Relaxed structures: Si0.96875Ge0.03125/Ge on Si0.96875Ge0.03125(110)

Each layer is strained to the substrate's lattice, and an alloy is one quasirandom cell.

Bulk Si0.96875Ge0.03125, strained in its (110) plane (Si0.96875Ge0.03125), relaxed in r2SCAN+rVV10:
{"group": "Pmm2", "cell": {"a": 7.688, "b": 7.692, "c": 10.878}, "sites": [["Ge", "1c", 0.5, 0, 0.625], ["Si", "1a", 0, 0, 0.125], ["Si", "1a", 0, 0, 0.6249], ["Si", "1b", 0, 0.5, 0.125], ["Si", "1b", 0, 0.5, 0.625], ["Si", "1c", 0.5, 0, 0.125], ["Si", "1d", 0.5, 0.5, 0.1251], ["Si", "1d", 0.5, 0.5, 0.6251], ["Si", "2e", 0.2469, 0, 0.4982], ["Si", "2e", 0.25, 0, 0], ["Si", "2f", 0.2496, 0.5, 0.0005], ["Si", "2f", 0.2499, 0.5, 0.5001], ["Si", "2g", 0, 0.2501, 0.7499], ["Si", "2g", 0, 0.2504, 0.2495], ["Si", "2h", 0.5, 0.25, 0.25], ["Si", "2h", 0.5, 0.2531, 0.7518], ["Si", "4i", 0.2495, 0.2505, 0.3746], ["Si", "4i", 0.2495, 0.2505, 0.8755]]}

Bulk Ge, strained in its (110) plane (Ge), relaxed in r2SCAN+rVV10:
{"group": "Imma", "cell": {"a": 3.846, "b": 4.079, "c": 5.439}, "sites": [["Ge", "4e", 0, 0.25, 0.8795]]}

A superlattice of the two layers (66 Ge and 62 Si atoms), relaxed in r2SCAN:
128
Lattice="7.6919 0 0 0 10.878 0 0 0 31.6895" pbc="T T T"
Si 1.923 4.093 0.988
Si 5.769 4.093 0.988
Si 0 5.425 0.99
Si 3.846 5.426 0.982
Si 1.924 9.529 0.99
Si 5.768 9.529 0.99
Si 0 10.86 0.987
Si 3.846 10.863 0.991
Si 0 1.364 2.883
Si 3.846 1.364 2.891
Si 1.921 2.712 2.886
Si 5.771 2.712 2.886
Si 0 6.803 2.891
Si 3.846 6.803 2.881
Si 1.923 8.153 2.892
Si 5.769 8.153 2.892
Si 0 0.008 4.801
Si 3.846 0 4.808
Si 1.919 4.074 4.802
Si 5.773 4.074 4.802
Si 0 5.438 4.806
Si 3.846 5.416 4.775
Si 1.919 9.527 4.803
Si 5.773 9.527 4.803
Si 0 1.362 6.725
Si 3.846 1.361 6.727
Si 1.923 2.719 6.726
Si 5.768 2.719 6.726
Si 0 6.8 6.726
Ge 3.846 6.799 6.72
Si 1.899 8.178 6.725
Si 5.793 8.178 6.725
Si 0 0.005 8.648
Si 3.846 -0.001 8.646
Si 1.92 4.076 8.649
Si 5.772 4.076 8.649
Si 0 5.439 8.646
Si 1.919 9.524 8.649
Si 5.772 9.524 8.649
Si 3.846 5.42 8.667
Si 0 1.361 10.565
Si 3.846 1.361 10.565
Si 1.92 2.714 10.565
Si 5.772 2.714 10.565
Si 0 6.8 10.565
Si 3.846 6.799 10.565
Si 1.922 8.157 10.565
Si 5.77 8.157 10.565
Si 0 0.002 12.479
Si 1.919 4.079 12.478
Si 5.773 4.079 12.478
Si 0 5.436 12.481
Si 3.846 5.416 12.46
Si 1.919 9.528 12.479
Si 5.773 9.528 12.479
Si 3.846 10.874 12.482
Si 0 1.374 14.385
Si 3.846 1.373 14.384
Si 1.923 2.707 14.385
Si 5.769 2.707 14.385
Si 0 6.812 14.385
Ge 3.846 6.814 14.388
Si 1.898 8.167 14.387
Si 5.794 8.167 14.387
Ge 0 0.047 16.37
Ge 3.846 0.037 16.362
Ge 1.918 4.036 16.368
Ge 5.774 4.036 16.368
Ge 0 5.476 16.364
Ge 3.846 5.453 16.396
Ge 1.918 9.489 16.367
Ge 5.774 9.49 16.367
Ge 0 1.331 18.429
Ge 3.846 1.331 18.42
Ge 1.921 2.746 18.425
Ge 5.771 2.746 18.425
Ge 0 6.77 18.42
Ge 3.846 6.771 18.431
Ge 1.922 8.187 18.419
Ge 5.77 8.187 18.419
Ge 0 0.023 20.47
Ge 3.846 0.025 20.466
Ge 1.924 4.054 20.468
Ge 5.768 4.054 20.468
Ge 0 5.465 20.466
Ge 3.846 5.467 20.474
Ge 1.923 9.491 20.467
Ge 5.769 9.491 20.467
Ge 0 1.334 22.512
Ge 3.846 1.334 22.51
Ge 1.923 2.745 22.512
Ge 5.769 2.745 22.512
Ge 0 6.773 22.511
Ge 3.846 6.773 22.517
Ge 1.923 8.184 22.512
Ge 5.769 8.184 22.512
Ge 0 0.026 24.557
Ge 3.846 0.026 24.556
Ge 1.923 4.053 24.556
Ge 5.769 4.053 24.556
Ge 0 5.464 24.556
Ge 3.846 5.464 24.558
Ge 1.923 9.493 24.556
Ge 5.769 9.493 24.556
Ge 0 1.333 26.601
Ge 3.846 1.333 26.601
Ge 1.923 2.745 26.601
Ge 5.769 2.745 26.601
Ge 0 6.772 26.601
Ge 3.846 6.772 26.601
Ge 1.923 8.184 26.601
Ge 5.769 8.184 26.601
Ge 0 0.028 28.647
Ge 3.846 0.028 28.648
Ge 1.923 4.05 28.647
Ge 5.769 4.05 28.647
Ge 0 5.467 28.647
Ge 3.846 5.466 28.645
Ge 1.923 9.489 28.647
Ge 5.769 9.489 28.647
Ge 0 1.323 30.702
Ge 3.846 1.323 30.704
Ge 1.923 2.755 30.702
Ge 5.769 2.755 30.702
Ge 0 6.762 30.703
Ge 3.846 6.762 30.697
Ge 1.923 8.194 30.702
Ge 5.769 8.194 30.702
